Relaxed surfaces of SrGeO3 (C2/c)

Miller indices refer to the conventional cell with roughly a = 12.5 Å, b = 7.3 Å, c = 11.3 Å, beta = 111.3°. A slab's termination, or an adsorbate's site, needn't be the most stable one. Unless it was free, the lattice is the bulk crystal's, which may come from another functional.

A (110) slab (24 Ge, 72 O and 24 Sr atoms), relaxed in r2SCAN+rVV10:
120
Lattice="11.2402 0 0 4.5248 13.6963 0 0 0 27.6771" pbc="T T F"
O 1.321 0.197 7.848
O 3.594 7.726 7.804
Sr 3.455 10.132 7.872
O 6.604 6.734 8.339
O 8.895 13.552 8.465
Ge 2.793 0.533 8.615
Ge 5.099 7.474 8.599
O 3.272 2.282 8.815
O 7.708 3.602 8.802
O 5.626 9.245 8.759
O 9.901 10.457 8.78
Sr 5.917 1.758 8.903
Sr 8.202 8.624 8.887
O 12.899 9.689 9.221
O 10.716 2.708 9.514
Ge 9.032 2.931 9.649
Ge 11.223 9.794 9.616
Sr 11.015 0.232 9.785
O 8.445 1.185 9.812
Sr 13.166 6.909 9.792
O 10.749 8.053 9.801
O 4.369 11.382 9.842
Ge 3.363 3.346 10.234
O 2.293 4.666 10.197
O 4.581 6.88 10.22
Ge 5.652 10.294 10.238
O 6.859 13.654 10.33
O 5.078 3.44 10.524
Sr 6.763 5.248 10.594
O 7.335 10.366 10.558
Sr 9.024 12.201 10.624
O 8.382 7.175 10.914
O 6.136 0.298 10.998
O 8.921 3.82 11.241
O 11.263 10.599 11.219
Ge 7.827 0.41 11.308
Ge 10.066 7.242 11.279
O 11.287 6.106 11.617
O 5.007 9.393 11.643
O 2.796 2.471 11.711
O 13.55 12.946 11.685
Sr 11.639 3.692 11.776
Ge 4.439 7.679 11.822
Ge 2.223 0.787 11.901
Sr 13.857 10.58 11.865
O 2.736 7.889 12.013
O 0.522 0.967 12.141
O 7.904 1.523 12.713
O 10.137 8.356 12.679
O 5.643 6.949 12.774
Ge 10.68 10.061 12.841
O 3.438 0.055 12.853
Sr 5.22 2.043 12.888
Ge 8.425 3.25 12.863
Sr 7.453 8.899 12.879
O 6.954 4.086 13.123
O 9.235 10.927 13.106
O 12.129 9.956 13.744
O 9.876 3.107 13.759
Sr 12.378 7.182 13.822
Sr 10.102 0.443 13.855
O 12.604 4.518 13.918
O 14.876 11.365 13.933
O 4.287 3.539 14.554
O 6.531 10.395 14.571
Ge 2.816 4.375 14.814
Sr 6.02 5.582 14.789
O 7.802 7.57 14.824
Ge 5.085 11.26 14.836
Sr 8.312 12.422 14.798
O 5.598 0.676 14.903
O 3.336 6.102 14.964
O 5.628 12.965 14.999
O 10.718 6.658 15.536
O 13.029 13.433 15.665
Ge 9.017 6.838 15.776
Sr 13.148 10.741 15.812
Sr 10.841 3.933 15.901
Ge 11.326 13.642 15.855
O 8.444 5.154 15.966
O 13.456 8.375 15.992
O 10.758 11.929 16.034
O 11.194 1.519 16.061
Ge 1.174 0.383 16.398
O 2.319 3.805 16.436
Ge 3.413 7.215 16.369
O 4.502 10.722 16.458
O 5.105 7.327 16.679
O 2.859 0.45 16.763
Sr 4.477 2.377 17.083
Sr 6.741 9.121 17.053
O 8.43 10.955 17.119
O 6.162 4.185 17.153
O 8.907 7.668 17.347
Ge 7.877 4.279 17.443
Ge 10.113 11.027 17.439
O 6.659 0.745 17.457
O 8.947 2.959 17.48
O 11.396 9.94 17.835
Sr 9.314 0.716 17.885
O 2.795 6.44 17.866
Sr 11.465 7.393 17.892
O 5.016 13.269 17.877
Ge 2.208 4.694 18.028
Ge 4.542 11.527 18.061
O 11.764 4.917 18.164
O 14.106 11.633 18.456
Sr 5.323 5.867 18.774
Sr 7.563 12.698 18.79
O 3.532 4.023 18.875
O 7.968 5.343 18.862
O 5.864 10.865 18.897
O 10.139 12.076 18.918
Ge 6.141 0.151 19.078
Ge 8.447 7.092 19.063
O 6.87 7.769 19.213
O 4.637 0.891 19.339
O 9.919 7.428 19.829
Sr 12.31 11.189 19.805
O 12.171 13.595 19.873

A (100) slab (12 Ge, 36 O and 12 Sr atoms), relaxed in r2SCAN+rVV10:
60
Lattice="7.2261 0 0 0 11.2402 0 0 0 27.0349" pbc="T T F"
Sr 2.078 2.285 7.891
O 4.301 3.234 8.009
O 2.555 9.069 7.988
O 2.172 4.459 9.149
Ge 4.013 4.551 9.09
Ge 3.277 10.135 9.068
O 2.98 0.625 9.161
O 4.297 6.215 9.202
O 5.065 10.161 9.257
Sr 1.885 7.257 9.6
O 0.407 2.507 9.743
Sr 5.388 1.479 9.822
O 6.965 8.116 10.243
Ge 1.096 3.91 10.494
O 4.691 3.871 10.636
Ge 6.122 9.548 10.576
O 2.585 9.612 10.664
O 0.435 5.335 11.14
O 6.767 11.041 11.166
Sr 5.492 6.41 11.487
Sr 1.764 0.627 11.677
O 2.108 3.255 11.827
O 2.957 7.246 12.032
O 5.075 9.044 11.978
O 4.276 1.599 12.126
Ge 3.887 3.277 12.125
Ge 3.297 8.929 12.153
O 4.153 4.495 13.287
O 2.913 10.125 13.323
Sr 1.781 5.627 13.462
Sr 5.394 11.162 13.573
O 0.54 1.053 13.748
O 6.526 6.663 13.712
Ge 0.274 2.271 14.91
O 0.663 3.95 14.909
Ge 6.91 7.859 14.882
O 6.57 9.542 15.003
O 1.462 7.745 15.057
O 5.721 2.293 15.208
Sr 5.377 4.921 15.358
Sr 1.879 10.379 15.548
O 4.048 0.213 15.895
O 3.154 5.747 15.869
O 1.078 1.677 16.399
O 6.199 7.177 16.371
Ge 4.709 1.639 16.541
Ge 2.509 7.24 16.459
O 3.352 8.673 16.792
Sr 1.774 4.069 17.213
O 4.02 3.041 17.292
Sr 5.498 9.531 17.435
O 1.452 6.628 17.778
O 0.684 10.573 17.833
Ge 0.4 0.997 17.945
O 5.785 1.089 17.886
O 6.593 4.923 17.874
Ge 6.89 6.653 17.967
O 0.688 2.315 19.026
O 6.168 7.72 19.047
Sr 5.691 3.263 19.144

A (10-1) slab (30 Ge, 90 O and 30 Sr atoms), relaxed in r2SCAN+rVV10 with the first 54 atoms held:
150
Lattice="7.2261 0 0 0 13.4338 0 0 0 40.3321" pbc="T T F"
O 0.698 5.1 16.11
O 2.915 11.817 16.11
O 4.05 1.266 16.26
O 6.789 7.983 16.26
O 5.782 3.409 16.448
O 5.057 10.126 16.448
Ge 0.346 3.5 16.6
Ge 3.267 10.217 16.6
Sr 1.843 0.436 16.895
Sr 1.77 7.152 16.895
O 4.288 6.307 17.435
O 6.552 13.024 17.435
O 0.675 2.606 18.03
O 2.938 9.323 18.03
Sr 5.383 1.761 18.569
Sr 5.456 8.478 18.569
Ge 3.959 5.413 18.865
Ge 6.88 12.13 18.865
O 2.169 5.504 19.016
O 1.444 12.221 19.016
O 3.176 0.93 19.205
O 0.437 7.647 19.205
O 4.311 3.813 19.355
O 6.528 10.53 19.355
Sr 1.807 3.052 20.166
Ge 1.122 6.41 20.166
O 4.704 6.41 20.166
Sr 1.807 9.769 20.166
Ge 2.491 13.127 20.166
O 6.135 13.127 20.166
O 6.528 2.291 20.977
O 4.311 9.008 20.977
O 0.437 5.174 21.127
O 3.176 11.891 21.127
O 1.444 0.6 21.316
O 2.169 7.317 21.316
Ge 6.88 0.69 21.468
Ge 3.959 7.407 21.468
Sr 5.456 4.343 21.763
Sr 5.383 11.06 21.763
O 2.938 3.497 22.303
O 0.675 10.214 22.303
O 4.288 6.514 22.897
O 6.552 13.231 22.897
Sr 1.77 5.668 23.437
Sr 1.843 12.385 23.437
Ge 3.267 2.604 23.732
Ge 0.346 9.321 23.732
O 5.057 2.694 23.884
O 5.782 9.411 23.884
O 6.789 4.837 24.072
O 4.05 11.554 24.072
O 2.915 1.003 24.222
O 0.698 7.72 24.222
O 6.303 5.299 7.791
O 4.536 12.016 7.791
Sr 5.562 0.471 8.929
Sr 5.277 7.188 8.929
Ge 6.826 4.302 9.047
Ge 4.013 11.019 9.047
O 1.383 4.257 9.329
O 2.23 10.974 9.329
O 6.446 2.668 9.473
O 4.393 9.385 9.473
O 3.129 6.59 9.58
O 0.484 13.307 9.58
Ge 2.422 5.252 10.375
Ge 1.191 11.969 10.375
Sr 1.702 1.932 10.494
O 6.126 5.187 10.509
Sr 1.911 8.649 10.494
O 4.713 11.904 10.509
O 4.268 1.129 11.102
O 6.571 7.846 11.102
O 3.146 4.027 11.347
O 0.467 10.744 11.347
O 1.434 6.153 11.598
O 2.179 12.87 11.598
Ge 6.88 6.258 11.718
Ge 3.959 12.975 11.718
Sr 5.332 3.216 11.983
Sr 5.508 9.933 11.983
O 0.644 2.386 12.563
O 2.969 9.103 12.563
O 6.541 5.458 13.199
O 4.298 12.175 13.199
Sr 1.837 4.583 13.691
Sr 1.777 11.299 13.691
Ge 0.326 1.502 14.004
Ge 3.288 8.219 14.004
O 5.765 1.596 14.137
O 5.075 8.313 14.137
O 4.037 3.733 14.331
O 6.803 10.45 14.331
O 2.924 6.622 14.494
O 0.689 13.339 14.494
O 1.081 2.505 15.29
Ge 4.729 2.506 15.298
Sr 5.421 5.859 15.306
O 2.532 9.222 15.29
Ge 6.111 9.222 15.298
Sr 5.418 12.576 15.306
Sr 5.418 0.245 25.026
O 2.532 3.599 25.042
Ge 6.111 3.598 25.035
Sr 5.421 6.962 25.026
O 1.081 10.316 25.042
Ge 4.729 10.315 25.035
O 2.924 6.198 25.838
O 0.689 12.915 25.838
O 6.803 2.371 26.001
O 4.037 9.088 26.001
O 5.075 4.508 26.195
O 5.765 11.225 26.195
Ge 3.288 4.602 26.328
Ge 0.326 11.319 26.328
Sr 1.777 1.521 26.641
Sr 1.837 8.238 26.641
O 4.298 0.646 27.133
O 6.541 7.363 27.133
O 2.969 3.717 27.769
O 0.644 10.434 27.769
Sr 5.508 2.888 28.349
Sr 5.332 9.605 28.349
Ge 6.88 6.562 28.614
Ge 3.959 13.279 28.614
O 1.434 6.667 28.734
O 2.179 13.384 28.734
O 0.467 2.076 28.985
O 3.146 8.793 28.985
O 6.571 4.974 29.23
O 4.268 11.691 29.23
O 4.713 0.917 29.823
Sr 1.911 4.172 29.838
O 6.126 7.634 29.823
Sr 1.702 10.889 29.838
Ge 1.191 0.852 29.957
Ge 2.422 7.569 29.957
O 3.129 6.231 30.752
O 0.484 12.948 30.752
O 4.393 3.436 30.859
O 6.446 10.153 30.859
O 2.23 1.847 31.003
O 1.383 8.564 31.003
Ge 4.013 1.802 31.285
Ge 6.826 8.518 31.285
Sr 5.277 5.633 31.403
Sr 5.562 12.35 31.403
O 4.536 0.804 32.541
O 6.303 7.521 32.541
